Relaxed structures from a DFT study of an ordered monolayer of the phosphonic acid C11H25O3P (R-PO(OH)2 → RPO3H* + H*, R = undecyl, H* on a surface anion) on bare anatase TiO2(101)

They can include metastable forms, forms that only their symmetry keeps from distorting, and reference structures, such as a clean host or a free molecule. Many lattices were held, and may come from another functional. Learned potentials proposed many of the starting structures, and made any amorphous part.

A slab (22 C, 50 H, 38 O, 2 P and 16 Ti atoms), relaxed in rev-vdW-DF2 with the first 12 atoms held:
128
Lattice="1.8875 5.1237 0 -7.5501 0 0 0 0 48" pbc="T T F"
O -3.777 1.525 1
O -0.002 1.525 1
O -5.664 3.627 1.66
O -1.889 3.627 1.66
Ti -3.776 3.12 1.879
Ti -0.001 3.12 1.879
Ti -3.777 0.345 2.408
Ti -0.002 0.345 2.408
O -3.777 5.083 2.402
O -0.002 5.083 2.402
O -3.776 2.171 3.378
O -0.001 2.171 3.378
O -5.664 5.035 4.479
O -1.891 5.035 4.48
Ti -3.777 1.646 5.325
Ti -0.005 1.658 5.32
O -5.665 2.071 5.394
O -1.89 2.07 5.393
O -3.778 3.567 5.988
O -0.003 3.566 5.978
Ti -5.663 3.932 6.065
Ti -1.892 3.934 6.08
O -3.775 0.632 6.888
O -0.005 0.634 6.887
O -5.681 3.554 8.041
O -1.881 3.552 8.041
Ti -3.777 0.222 8.832
Ti -0.006 0.248 8.808
O -5.667 0.638 8.917
O -1.889 0.624 8.943
O -3.78 2.112 9.524
O -0.003 2.108 9.559
Ti -5.66 2.488 9.642
Ti -1.897 2.49 9.674
O -5.627 4.318 10.408
O -1.916 4.318 10.422
O -5.64 2.139 11.616
O -1.933 2.124 11.593
Ti -5.671 4.043 12.317
Ti -1.869 3.961 12.387
O -0.004 4.375 12.414
O -3.766 4.385 12.513
O 0.004 0.742 13.034
O -3.778 0.693 13.234
Ti -5.658 1.128 13.206
Ti -1.893 1.152 13.256
O -1.848 2.887 13.945
O -5.664 2.94 13.953
H -5.203 3.162 14.842
O -1.696 0.382 15.099
H -1.851 3.74 15.201
O -5.888 0.668 15.256
H 0.415 1.56 16.033
O -2.033 4.326 16.03
O -4.378 3.406 16.126
P -3.538 4.694 16.243
P -1.593 0.873 16.535
O -0.339 1.846 16.64
H -3.423 2.321 16.565
O -2.801 1.671 17.092
H -0.32 3.949 17.469
H 1.426 4.127 17.459
C 0.489 4.655 17.704
C -5.468 0.185 17.943
H -4.688 0.958 18.027
H -6.437 0.677 18.114
H -2.38 3.686 18.74
H -4.111 3.388 18.788
C -3.349 4.173 18.947
C 0.428 5.057 19.184
H -2.4 0.478 19.383
H -0.64 0.632 19.441
H -0.319 3.127 19.801
H -6.112 3.265 19.865
C 0.503 3.816 20.08
C -3.393 4.601 20.414
H -6.223 0.018 20.625
H -4.461 0.192 20.629
H -4.091 2.669 21.064
H -2.337 2.845 21.103
C -3.281 3.379 21.327
C 0.424 4.117 21.577
H -0.513 4.665 21.797
H 1.249 4.798 21.864
H -0.335 2.17 22.135
H -6.126 2.302 22.199
C 0.489 2.849 22.431
C -3.352 3.669 22.825
H -4.288 4.214 23.055
H -2.525 4.346 23.117
H -4.111 1.715 23.343
H -2.352 1.844 23.417
C -3.288 2.387 23.656
C 0.414 3.101 23.937
H -0.52 3.648 24.175
H 1.242 3.77 24.242
H -0.353 1.142 24.444
H -6.143 1.268 24.518
C 0.473 1.812 24.759
C -3.37 2.607 25.166
H -4.305 3.148 25.41
H -2.543 3.268 25.49
H -4.146 0.642 25.628
H -2.385 0.756 25.702
C -3.316 1.299 25.957
C 0.392 2.035 26.269
H -0.54 2.583 26.51
H -6.328 2.696 26.587
H -0.394 0.079 26.758
H -6.182 0.185 26.827
C -7.11 0.737 27.075
C -3.394 1.487 27.471
H -4.323 2.032 27.727
H -2.562 2.138 27.804
H -2.306 4.656 27.923
H -0.544 4.741 27.963
C -3.348 0.169 28.245
C -7.183 0.95 28.588
H -0.55 1.519 28.83
H -6.339 1.591 28.905
H 1.42 4.125 29.105
H -4.354 4.194 29.176
C -5.275 4.766 29.378
C -3.391 0.355 29.761
H -4.31 0.88 30.072
H -2.534 0.952 30.112
H -1.476 4.513 30.29
H -5.326 4.944 30.464

A slab (22 C, 50 H, 38 O, 2 P and 16 Ti atoms), relaxed in rev-vdW-DF2 with the first 12 atoms held:
128
Lattice="1.8875 5.1237 0 -7.5501 0 0 0 0 48" pbc="T T F"
O -3.777 1.525 1
O -0.002 1.525 1
O -5.664 3.627 1.66
O -1.889 3.627 1.66
Ti -3.776 3.12 1.879
Ti -0.001 3.12 1.879
Ti -3.777 0.345 2.408
Ti -0.002 0.345 2.408
O -3.777 5.083 2.402
O -0.002 5.083 2.402
O -3.776 2.171 3.378
O -0.001 2.171 3.378
O -5.664 5.036 4.481
O -1.891 5.036 4.482
Ti -3.776 1.648 5.325
Ti -0.004 1.658 5.32
O -5.664 2.072 5.397
O -1.889 2.072 5.394
O -3.777 3.568 5.99
O -0.002 3.568 5.979
Ti -5.663 3.933 6.069
Ti -1.89 3.935 6.083
O -3.771 0.634 6.891
O -0.005 0.637 6.889
O -5.678 3.558 8.044
O -1.88 3.554 8.043
Ti -3.774 0.226 8.832
Ti -0.004 0.251 8.81
O -5.665 0.642 8.919
O -1.887 0.627 8.948
O -3.778 2.114 9.528
O -0.001 2.112 9.561
Ti -5.658 2.489 9.648
Ti -1.894 2.494 9.678
O -5.623 4.321 10.413
O -1.914 4.321 10.425
O -5.639 2.142 11.62
O -1.927 2.129 11.598
Ti -5.669 4.049 12.321
Ti -1.864 3.965 12.389
O 0 4.381 12.417
O -3.762 4.391 12.517
O 0.007 0.745 13.044
O -3.774 0.698 13.24
Ti -5.655 1.132 13.211
Ti -1.891 1.158 13.264
O -5.66 2.945 13.956
O -1.843 2.892 13.95
H -5.201 3.168 14.846
O -1.695 0.384 15.106
H -1.849 3.746 15.209
O -5.885 0.675 15.267
H 0.416 1.563 16.041
O -2.032 4.33 16.039
O -4.378 3.411 16.132
P -3.537 4.699 16.251
P -1.592 0.875 16.542
O -0.339 1.849 16.648
H -3.421 2.322 16.571
O -2.801 1.672 17.099
H -0.314 3.947 17.471
H 1.43 4.132 17.468
C 0.49 4.656 17.711
C -5.468 0.186 17.953
H -4.684 0.955 18.039
H -6.435 0.683 18.123
H -2.388 3.681 18.749
H -4.12 3.389 18.791
C -3.356 4.171 18.955
C 0.422 5.051 19.192
H -2.406 0.473 19.39
H -0.647 0.623 19.457
H -0.332 3.119 19.795
H -6.125 3.252 19.868
C 0.49 3.805 20.082
C -3.403 4.593 20.423
H -6.233 0.011 20.634
H -4.471 0.181 20.644
H -4.106 2.658 21.058
H -2.352 2.833 21.107
C -3.297 3.366 21.33
C 0.405 4.096 21.581
H -0.532 4.644 21.8
H 1.229 4.775 21.876
H -0.361 2.148 22.127
H -6.151 2.275 22.197
C 0.464 2.824 22.429
C -3.375 3.645 22.829
H -4.312 4.189 23.059
H -2.549 4.319 23.131
H -4.141 1.689 23.331
H -2.382 1.813 23.408
C -3.316 2.356 23.651
C 0.386 3.069 23.936
H -0.547 3.616 24.174
H 1.215 3.735 24.245
H -0.386 1.111 24.439
H -6.176 1.231 24.511
C 0.442 1.776 24.754
C -3.4 2.564 25.162
H -4.333 3.106 25.41
H -2.571 3.221 25.491
H -4.182 0.598 25.611
H -2.42 0.706 25.682
C -3.349 1.25 25.943
C 0.364 1.997 26.265
H -0.565 2.548 26.508
H -6.353 2.654 26.583
H -0.429 0.044 26.755
H -6.217 0.142 26.82
C -7.142 0.698 27.07
C -3.423 1.428 27.459
H -4.349 1.975 27.721
H -2.586 2.073 27.794
H -2.34 4.596 27.898
H -0.578 4.675 27.939
C -3.38 0.104 28.224
C -7.21 0.91 28.583
H -0.574 1.483 28.829
H -6.362 1.548 28.898
H 1.388 4.088 29.103
H -4.386 4.15 29.165
C -5.303 4.725 29.373
C -3.423 0.28 29.742
H -4.341 0.804 30.056
H -2.565 0.874 30.097
H -1.509 4.434 30.264
H -5.348 4.903 30.459

A slab (22 C, 50 H, 54 O, 2 P and 24 Ti atoms), relaxed in rev-vdW-DF2 with the first 18 atoms held:
152
Lattice="-9.4376 5.1237 0 -1.8875 -5.1237 0 0 0 48" pbc="T T F"
O -1.889 -3.598 1
O -7.552 1.525 1
O -3.777 1.525 1
O -7.552 -1.496 1.66
O -3.777 -1.496 1.66
O -9.44 3.627 1.66
Ti -5.664 -2.004 1.878
Ti -1.889 -2.004 1.878
Ti -7.551 3.12 1.878
Ti -1.89 -4.779 2.408
O -9.439 -0.04 2.402
O -5.664 -0.04 2.402
O -1.889 -0.04 2.402
Ti -7.552 0.345 2.408
Ti -3.777 0.345 2.408
O -5.664 -2.953 3.378
O -1.889 -2.953 3.378
O -7.552 2.171 3.378
O -7.552 -0.09 4.482
O -3.774 -0.09 4.479
O -9.436 5.032 4.49
Ti -1.881 -3.489 5.329
Ti -7.555 1.657 5.32
Ti -3.776 1.655 5.313
O -3.774 -3.056 5.393
O -9.438 2.071 5.398
O -5.664 2.069 5.398
O -5.663 -1.559 5.983
O -1.886 -1.558 5.992
O -7.55 3.563 5.993
Ti -7.551 -1.191 6.075
Ti -3.769 -1.201 6.067
Ti -9.441 3.932 6.105
O -1.883 -4.492 6.902
O -7.563 0.638 6.887
O -3.773 0.635 6.882
O -7.543 -1.557 8.047
O -3.777 -1.571 8.038
O -9.435 3.552 8.066
Ti -1.88 -4.92 8.849
Ti -7.563 0.265 8.809
Ti -3.779 0.258 8.788
O -1.89 0.632 8.933
O -5.664 0.662 8.913
O -9.44 0.622 8.97
O -1.883 -3.011 9.535
O -7.56 2.125 9.545
O -5.658 -3.019 9.584
Ti -3.759 -2.646 9.648
Ti -9.449 2.489 9.74
Ti -5.662 2.499 9.656
O -7.531 -0.774 10.414
O -3.803 -0.799 10.383
O -9.471 4.316 10.454
O -3.658 -2.943 11.623
O -5.735 2.178 11.592
O -9.461 2.131 11.668
Ti -7.622 -1.062 12.315
Ti -3.794 -1.064 12.263
O -9.472 -0.69 12.44
Ti -9.441 3.952 12.443
O -5.678 -0.749 12.469
O -1.885 -0.725 12.509
O -3.778 0.819 12.785
Ti -3.777 -4.002 13.22
O -7.541 0.703 13.198
Ti -5.651 1.112 13.168
O -1.921 -4.402 13.313
Ti -9.459 1.167 13.41
O -5.744 2.917 13.912
O -3.835 -2.126 13.963
O -9.411 2.917 14.023
H -4.444 -1.934 14.71
H -5.981 3.207 14.87
O -5.104 0.562 15.061
O -2.494 0.677 15.091
O -9.349 0.407 15.192
H -9.124 3.426 15.537
P -3.818 0.896 15.843
O -5.715 -2.677 16.246
O -8.139 -1.541 16.309
H -6.619 -2.241 16.362
P -9.323 -0.575 16.381
O -8.822 3.781 16.443
H -3.119 -0.958 17.149
H -7.46 1.444 17.334
C -3.784 -0.1 17.354
H -4.804 -0.502 17.477
H -3.49 -3.47 17.78
H -9.986 1.22 17.761
C -9.274 0.386 17.897
C -7.87 0.916 18.213
H -7.198 0.06 18.412
C -3.355 0.665 18.613
C -3.776 -4.027 18.692
H -9.657 -0.245 18.718
H -1.232 0.206 18.726
H -3.988 1.562 18.714
H -5.998 2.804 18.906
H -8.512 2.733 19.185
H -1.748 -2.137 19.322
C -7.871 1.862 19.415
H -3.586 0.03 19.488
H -4.221 -2.26 19.839
C -6.465 2.327 19.79
C -3.569 -3.151 19.93
H -5.847 1.438 20.022
C -2.138 -2.691 20.199
H -1.478 -3.572 20.321
H -8.338 1.359 20.285
H -6.399 -0.944 20.437
H -3.94 -3.697 20.821
H -8.908 -0.938 20.764
H -9.677 4.376 20.924
C -6.408 3.288 20.977
C -6.869 -1.408 21.327
H -2.728 -0.942 21.325
C -2.053 -1.811 21.448
H -6.264 -2.308 21.551
C -0.651 -1.307 21.788
H -6.874 2.812 21.861
H -9.412 2.954 21.94
H -4.87 0.412 21.963
H -2.455 -2.375 22.313
H -7.377 0.47 22.28
C -6.785 -0.438 22.506
H -10.143 0.668 22.556
C -5.351 -0.038 22.855
H -1.313 0.444 22.866
C -0.634 -0.414 23.029
H -4.764 -0.947 23.087
H -7.264 -0.896 23.392
C -10.575 0.108 23.41
H -3.334 1.765 23.461
H -9.892 -0.745 23.587
H -5.829 1.854 23.799
H -1.058 -0.974 23.885
C -5.248 0.939 24.027
H -8.75 2.088 24.19
C -3.805 1.321 24.36
H -1.837 -3.267 24.47
H -3.231 0.402 24.579
C -10.59 1.006 24.648
H -5.723 0.493 24.922
C -9.203 1.526 25.025
H -6.138 -1.904 25.338
H -8.522 0.694 25.267
C -5.575 -2.832 25.533
H -11.021 0.443 25.497
H -4.526 -2.553 25.727
H -9.24 2.196 25.899
H -4.092 1.847 26.457

A slab (22 C, 50 H, 54 O, 2 P and 24 Ti atoms), relaxed in rev-vdW-DF2 with the first 18 atoms held:
152
Lattice="-9.4376 5.1237 0 -1.8875 -5.1237 0 0 0 48" pbc="T T F"
O -1.889 -3.598 1
O -7.552 1.525 1
O -3.777 1.525 1
O -7.552 -1.496 1.66
O -3.777 -1.496 1.66
O -9.44 3.627 1.66
Ti -5.664 -2.004 1.878
Ti -1.889 -2.004 1.878
Ti -7.551 3.12 1.878
Ti -1.89 -4.779 2.408
O -9.439 -0.04 2.402
O -5.664 -0.04 2.402
O -1.889 -0.04 2.402
Ti -7.552 0.345 2.408
Ti -3.777 0.345 2.408
O -5.664 -2.953 3.378
O -1.889 -2.953 3.378
O -7.552 2.171 3.378
O -7.55 -0.093 4.484
O -3.779 -0.091 4.484
O -9.437 5.034 4.477
Ti -1.888 -3.476 5.322
Ti -7.549 1.65 5.32
Ti -3.775 1.652 5.323
O -3.777 -3.055 5.396
O -9.436 2.066 5.393
O -5.663 2.07 5.394
O -5.663 -1.562 5.992
O -1.891 -1.559 5.98
O -7.548 3.563 5.987
Ti -7.552 -1.194 6.08
Ti -3.776 -1.191 6.074
Ti -9.44 3.929 6.072
O -1.89 -4.492 6.885
O -7.541 0.63 6.89
O -3.779 0.633 6.891
O -9.446 3.545 8.024
O -7.547 -1.572 8.058
O -3.774 -1.567 8.053
Ti -1.887 -4.904 8.818
Ti -7.546 0.236 8.814
Ti -3.777 0.24 8.82
O -9.435 0.614 8.922
O -5.659 0.634 8.947
O -1.89 0.637 8.931
O -1.889 -3.025 9.549
O -7.545 2.112 9.524
O -5.667 -3.013 9.56
Ti -3.771 -2.639 9.662
Ti -9.439 2.475 9.652
Ti -5.663 2.489 9.685
O -7.529 -0.793 10.434
O -3.773 -0.791 10.43
O -9.442 4.292 10.389
O -3.805 -2.969 11.606
O -9.391 2.108 11.575
O -5.701 2.154 11.652
Ti -7.575 -1.091 12.347
Ti -3.778 -1.116 12.341
Ti -9.403 3.925 12.337
O -9.422 -0.802 12.484
O -1.89 -0.797 12.475
O -5.656 -0.685 12.462
O -1.885 -4.369 12.815
Ti -3.705 -4.058 13.179
O -7.582 0.71 13.224
O -3.738 0.678 13.225
Ti -5.661 1.11 13.271
Ti -9.471 1.165 13.279
O -9.424 2.894 13.929
O -3.844 -2.249 13.965
O -5.519 2.951 13.991
H -4.467 -2.114 14.769
H -6.795 -2.011 14.78
O -10.085 0.536 15.083
O -1.376 0.499 15.107
O -5.666 0.626 15.158
H -9.413 3.293 15.519
P -1.938 -4.87 15.882
O -5.532 -1.813 15.878
H -3.134 0.091 16.062
P -5.318 -0.357 16.283
O -9.456 3.865 16.362
O -3.813 -0.111 16.756
H -1.612 -2.848 16.958
H -6.38 2.192 17.198
C -1.881 -3.846 17.349
H -7.365 -0.188 17.371
H -4.024 -3.572 17.576
C -6.34 0.08 17.693
H -10.448 0.938 17.938
C -6.28 1.559 18.098
C -3.139 -3.722 18.215
H -2.832 -1.622 18.508
H -6.088 -0.586 18.535
H -5.287 1.782 18.531
H -8.367 1.736 18.612
H -9.239 -1.084 18.731
H -1.423 0.474 18.792
C -3.003 -2.512 19.141
C -7.386 1.909 19.095
H -5.141 -2.34 19.415
C -7.329 3.351 19.598
H -2.102 -2.619 19.774
H -4.105 -0.101 19.874
C -4.221 -2.252 20.027
H -7.342 1.22 19.961
H -9.437 3.6 20.005
H -8.249 -1.599 20.108
H -10.21 0.724 20.361
C -8.476 3.693 20.55
C -4.162 -0.867 20.672
H -4.304 -3.032 20.807
H -6.286 -0.666 21.044
H -3.215 -0.772 21.24
C -10.262 -0.035 21.166
H -5.211 1.597 21.371
H -8.513 2.942 21.363
H -1.05 0.233 21.547
C -5.334 -0.552 21.599
H -9.306 0.05 21.72
H -1.841 -2.669 21.973
C -1.984 -4.827 22.108
C -5.261 0.855 22.193
H -5.373 -1.298 22.416
H -7.381 1.085 22.553
C -1.868 -3.448 22.759
H -4.312 0.964 22.755
H -6.297 3.342 22.876
H -9.594 4.647 22.897
C -6.432 1.195 23.114
H -3.972 -3.236 23.228
H -10.335 1.749 23.287
H -2.878 -0.986 23.539
C -2.996 -3.134 23.743
C -6.354 2.604 23.7
H -6.479 0.456 23.937
H -8.472 2.846 24.039
H -5.408 2.711 24.268
C -2.894 -1.735 24.352
H -9.276 -0.007 24.384
H -2.999 -3.89 24.552
C -7.531 2.953 24.611
H -5.012 -1.499 24.819
H -1.922 -1.635 24.872
C -9.328 -0.759 25.188
C -4.032 -1.415 25.32
H -7.589 2.214 25.432
H -3.95 -0.393 25.723
H -8.423 -0.641 25.807
H -10.199 -0.517 25.818
H -4.037 -2.114 26.173

A slab (22 C, 50 H, 54 O, 2 P and 24 Ti atoms), relaxed in rev-vdW-DF2 with the first 18 atoms held:
152
Lattice="-9.4376 5.1237 0 -1.8875 -5.1237 0 0 0 48" pbc="T T F"
O -1.889 -3.598 1
O -7.552 1.525 1
O -3.777 1.525 1
O -7.552 -1.496 1.66
O -3.777 -1.496 1.66
O -9.44 3.627 1.66
Ti -5.664 -2.004 1.878
Ti -1.889 -2.004 1.878
Ti -7.551 3.12 1.878
Ti -1.89 -4.779 2.408
O -9.439 -0.04 2.402
O -5.664 -0.04 2.402
O -1.889 -0.04 2.402
Ti -7.552 0.345 2.408
Ti -3.777 0.345 2.408
O -5.664 -2.953 3.378
O -1.889 -2.953 3.378
O -7.552 2.171 3.378
O -7.55 -0.089 4.479
O -3.776 -0.091 4.484
O -9.44 5.034 4.481
Ti -1.888 -3.469 5.323
Ti -7.55 1.645 5.326
Ti -3.776 1.653 5.322
O -3.776 -3.052 5.394
O -9.44 2.069 5.397
O -5.661 2.067 5.397
O -5.661 -1.56 5.988
O -1.888 -1.56 5.99
O -7.553 3.566 5.982
Ti -7.554 -1.193 6.079
Ti -3.777 -1.191 6.078
Ti -9.437 3.932 6.07
O -1.896 -4.49 6.889
O -7.552 0.631 6.889
O -3.765 0.63 6.891
O -7.553 -1.578 8.029
O -9.436 3.558 8.047
O -3.77 -1.572 8.059
Ti -1.89 -4.881 8.816
Ti -7.546 0.217 8.831
Ti -3.773 0.237 8.815
O -9.439 0.64 8.925
O -5.659 0.613 8.928
O -1.884 0.63 8.954
O -5.654 -3.011 9.519
O -1.892 -3.01 9.556
O -7.548 2.097 9.555
Ti -3.776 -2.634 9.682
Ti -9.431 2.483 9.652
Ti -5.662 2.48 9.66
O -7.567 -0.831 10.4
O -3.763 -0.794 10.436
O -9.427 4.332 10.422
O -5.588 2.107 11.575
O -9.47 2.151 11.594
O -3.809 -2.971 11.658
Ti -3.792 -1.101 12.347
Ti -9.448 4.011 12.329
Ti -7.522 -1.206 12.369
O -1.882 -0.673 12.442
O -9.445 -0.793 12.488
O -5.645 -0.82 12.505
O -7.545 0.756 12.813
O -1.853 -4.454 13.237
O -3.8 0.707 13.228
Ti -9.369 1.071 13.168
Ti -3.764 -4.013 13.281
Ti -5.676 1.142 13.263
O -9.542 2.879 13.927
O -5.737 2.88 13.933
O -3.602 -2.173 13.994
H -2.984 -2.012 14.777
H -10.126 3.015 14.765
O -6.276 0.475 15.076
O -8.878 0.605 15.142
O -1.891 0.623 15.172
H -6.797 2.915 15.222
P -7.53 0.981 15.825
O -1.713 -1.817 15.868
O -7.388 2.559 15.967
H -10.637 0.078 16.058
P -1.504 -0.362 16.283
O -9.442 5.036 16.746
H -4.363 -2.961 17.324
H -7.597 -0.786 17.361
H -3.531 -0.192 17.412
C -7.515 0.309 17.493
C -2.494 0.032 17.724
H -6.501 0.516 17.884
H -9.591 0.683 18.014
H -8.465 2.953 18.079
C -4.265 -3.637 18.193
H -2.239 -0.679 18.529
C -8.595 0.815 18.464
H -3.255 -3.465 18.609
H -4.446 1.705 18.773
C -8.443 2.263 18.938
H -5.196 -1.156 18.957
C -3.444 1.828 19.233
H -8.577 0.148 19.346
H -1.093 -2.611 19.414
H -7.454 2.396 19.423
H -9.439 4.785 19.613
C -5.21 -1.88 19.793
C -9.553 2.643 19.92
H -3.401 1.098 20.065
H -7.31 -1.632 20.238
H -4.234 -1.771 20.307
H -6.217 0.625 20.501
C -9.448 4.071 20.458
C -6.338 -1.522 20.76
H -9.56 1.933 20.77
H -2.114 -0.812 20.914
H -8.474 4.198 20.97
H -2.892 -3.672 21.172
C -6.228 -0.109 21.331
C -1.138 -0.696 21.428
H -6.359 -2.254 21.589
H -5.252 0.003 21.844
H -8.33 0.117 21.793
C -2.925 -4.406 22.001
H -7.256 2.384 22.008
H -1.152 -1.428 22.258
C -7.354 0.244 22.303
H -3.146 0.988 22.405
H -1.961 -4.297 22.538
H -3.9 -1.905 22.761
C -7.252 1.666 22.851
C -2.184 1.068 22.95
H -7.355 -0.478 23.142
H -9.35 1.886 23.337
H -6.273 1.795 23.353
H -8.266 4.159 23.479
C -3.955 -2.662 23.567
H -2.233 0.314 23.759
C -8.368 2.031 23.83
H -6.064 -2.41 23.96
H -2.997 -2.588 24.119
H -4.968 -0.148 24.316
C -8.271 3.469 24.343
C -5.109 -2.317 24.51
H -8.353 1.33 24.687
H -0.947 -1.407 24.813
H -7.295 3.609 24.846
C -4.996 -0.915 25.107
H -5.153 -3.068 25.321
C -9.402 3.847 25.297
H -9.327 4.897 25.622
H -4.072 -0.81 25.701
H -5.847 -0.684 25.768
H -9.391 3.213 26.198

A slab (11 C, 25 H, 35 O, 1 P and 16 Ti atoms), relaxed in rev-vdW-DF2 with the first 12 atoms held:
88
Lattice="1.8875 5.1237 0 -7.5501 0 0 0 0 48" pbc="T T F"
O -3.777 1.525 1
O -0.002 1.525 1
O -5.664 3.627 1.66
O -1.889 3.627 1.66
Ti -3.776 3.12 1.878
Ti -0.001 3.12 1.878
Ti -3.777 0.345 2.408
Ti -0.002 0.345 2.408
O -3.777 5.083 2.402
O -0.002 5.083 2.402
O -3.776 2.171 3.378
O -0.001 2.171 3.378
O -5.668 5.034 4.484
O -1.887 5.037 4.479
Ti 0 1.649 5.334
Ti -3.783 1.659 5.312
O -5.666 2.07 5.398
O -1.891 2.076 5.39
O -3.78 3.571 5.974
O -0.001 3.564 6.001
Ti -5.666 3.944 6.081
Ti -1.89 3.926 6.072
O -3.775 0.642 6.885
O -0.01 0.63 6.892
O -1.918 3.557 8.032
O -5.639 3.559 8.06
Ti -3.795 0.263 8.786
Ti 0.005 0.227 8.859
O -5.665 0.649 8.936
O -1.897 0.633 8.934
O -0.002 2.131 9.488
O -3.783 2.101 9.613
Ti -1.881 2.476 9.646
Ti -5.671 2.521 9.685
O -5.667 4.332 10.449
O -1.91 4.32 10.376
O -5.817 2.144 11.63
O -1.746 2.175 11.611
Ti -1.924 4.089 12.249
Ti -5.681 3.933 12.48
O -3.809 4.361 12.456
O -0.003 4.408 12.498
O -3.789 0.827 12.78
Ti -5.706 1.139 13.247
Ti -1.913 1.123 13.193
O -0.019 0.679 13.36
O -1.946 3 13.927
O -5.608 2.857 14.009
H -2.53 3.262 14.67
O -5.061 0.365 15.046
O -2.479 0.692 15.072
H -4.71 2.799 15.454
P -3.82 0.867 15.811
O -4.049 2.423 16.127
H -1.177 3.279 16.333
H 0.141 4.141 17.111
C -0.914 3.844 17.244
H -0.419 1.131 17.416
C -1.783 5.109 17.368
H -2.811 4.855 17.68
H -3.257 0.678 18.121
H -6.68 1.961 18.294
C -0.196 1.667 18.36
C -1.063 2.923 18.453
H -2.127 2.634 18.552
H -5.294 4.068 18.586
H -0.811 3.475 19.379
C -5.155 4.623 19.536
H -4.098 4.954 19.543
H -1.456 0.402 19.581
C -0.399 0.728 19.55
H -4.621 1.913 19.738
H -0.234 1.291 20.491
C -4.464 2.458 20.69
H -3.41 2.797 20.674
H 1.11 3.344 20.724
C -5.384 3.678 20.717
H -2.004 4.882 20.835
H -5.235 4.233 21.664
C -3.727 0.285 21.795
H -2.679 0.639 21.771
H -5.712 1.148 21.88
C -4.661 1.495 21.86
H -4.5 2.033 22.813
H -1.358 3.558 22.857
H -3.061 4.057 22.996
C -2.024 4.43 22.953
H -1.806 4.914 23.919

A slab (11 C, 25 H, 35 O, 1 P and 16 Ti atoms), relaxed in rev-vdW-DF2 with the first 12 atoms held:
88
Lattice="1.8875 5.1237 0 -7.5501 0 0 0 0 48" pbc="T T F"
O -3.777 1.525 1
O -0.002 1.525 1
O -5.664 3.627 1.66
O -1.889 3.627 1.66
Ti -3.776 3.12 1.878
Ti -0.001 3.12 1.878
Ti -3.777 0.345 2.408
Ti -0.002 0.345 2.408
O -3.777 5.083 2.402
O -0.002 5.083 2.402
O -3.776 2.171 3.378
O -0.001 2.171 3.378
O -5.668 5.033 4.484
O -1.886 5.036 4.482
Ti -3.779 1.651 5.313
Ti -0.001 1.651 5.323
O -5.665 2.069 5.397
O -1.89 2.075 5.391
O -3.779 3.57 5.977
O 0 3.563 5.999
Ti -5.664 3.934 6.082
Ti -1.891 3.924 6.086
O -3.774 0.644 6.888
O -0.009 0.634 6.889
O -1.911 3.561 8.037
O -5.639 3.567 8.065
Ti 0.004 0.244 8.821
Ti -3.785 0.251 8.795
O -1.894 0.629 8.944
O -5.665 0.661 8.932
O 0 2.139 9.487
O -3.781 2.101 9.613
Ti -5.669 2.503 9.697
Ti -1.885 2.475 9.68
O -1.933 4.323 10.386
O -5.645 4.357 10.444
O -5.803 2.186 11.647
O -1.744 2.182 11.606
Ti -1.89 4.055 12.272
Ti -5.678 3.991 12.362
O -3.798 4.376 12.469
O 0.002 4.39 12.48
O -3.779 0.826 12.747
Ti -1.906 1.114 13.246
O -0.007 0.687 13.317
Ti -5.659 1.074 13.274
O -1.985 2.986 13.943
O -5.613 2.915 14.015
H -2.604 3.113 14.721
H -5.026 3.013 14.84
O -5.04 0.527 15.02
O -2.472 0.641 15.017
P -3.773 1.048 15.808
O -3.845 2.566 15.948
H -1.101 3.441 16.313
H 0.141 4.316 17.2
C -3.716 0.099 17.34
C -0.912 3.988 17.252
H -0.421 1.262 17.395
H -2.869 4.917 17.549
H -3.395 0.776 18.15
C -0.226 1.794 18.347
H -6.713 2.104 18.308
C -1.114 3.037 18.428
H -2.178 2.733 18.46
H -5.32 4.19 18.56
H -0.917 3.567 19.38
H -1.496 0.51 19.539
C -0.44 0.843 19.525
C -5.188 4.743 19.511
H -4.133 5.078 19.523
H -4.673 2.023 19.711
H -0.291 1.398 20.473
H -3.45 2.904 20.635
C -4.506 2.571 20.659
H 1.072 3.465 20.696
C -5.421 3.795 20.689
H -2.059 4.994 20.808
H -5.27 4.346 21.638
H -2.725 0.744 21.737
C -3.774 0.397 21.766
C -4.701 1.612 21.834
H -5.754 1.271 21.862
H -4.529 2.152 22.785
H -1.413 3.666 22.824
C -2.073 4.543 22.925
H -3.112 4.176 22.971
H -1.848 5.024 23.89
